Relaxed point defects in MnNi3O4 (Pm-3m)

Each is one defect in a periodic cell, named by the atoms that it adds and removes. Nearby atoms may have rearranged, and its site needn't be the most stable one. Unless it was free, the lattice is the bulk crystal's, which may come from another functional.

One interstitial H atom (HMn4Ni12O16, net moment 1 μB), relaxed in r2SCAN+U with the lattice free:
33
Lattice="-4.2495 0 4.2495 0.0036 4.3401 -4.2458 -12.7403 -13.017 8.5069" pbc="T T T"
O -2.093 2.157 -2.1
Ni -2.092 4.268 -2.099
Mn -4.219 0.023 0.023
O -2.093 -0.02 -0.002
O -4.219 2.166 0.023
Ni -6.352 -2.093 0.051
O -8.463 -4.277 2.138
Ni -6.354 -4.194 2.137
Ni -8.441 -2.093 2.139
O -6.352 -2.119 2.139
Ni -4.215 -2.146 2.146
Ni -6.345 0.03 2.146
O -4.244 -0.02 2.149
Ni -10.6 -6.495 4.217
Mn -8.496 -4.291 4.245
Mn -12.693 -8.685 4.297
O -8.486 -6.469 4.255
O -10.603 -4.277 4.278
O -6.358 -4.29 4.271
O -8.488 -2.128 4.253
Ni -6.345 -2.146 4.276
Ni -10.596 -8.894 6.394
O -12.712 -8.718 6.405
H -10.601 -7.327 6.389
Ni -12.773 -6.495 6.39
O -10.604 -6.259 6.387
O -8.469 -4.29 6.383
Ni -14.835 -10.88 8.533
O -12.699 -10.854 8.541
O -14.835 -8.718 8.527
Mn -12.723 -8.659 8.517
O -14.841 -11.073 10.648
Ni -16.956 -10.88 10.654
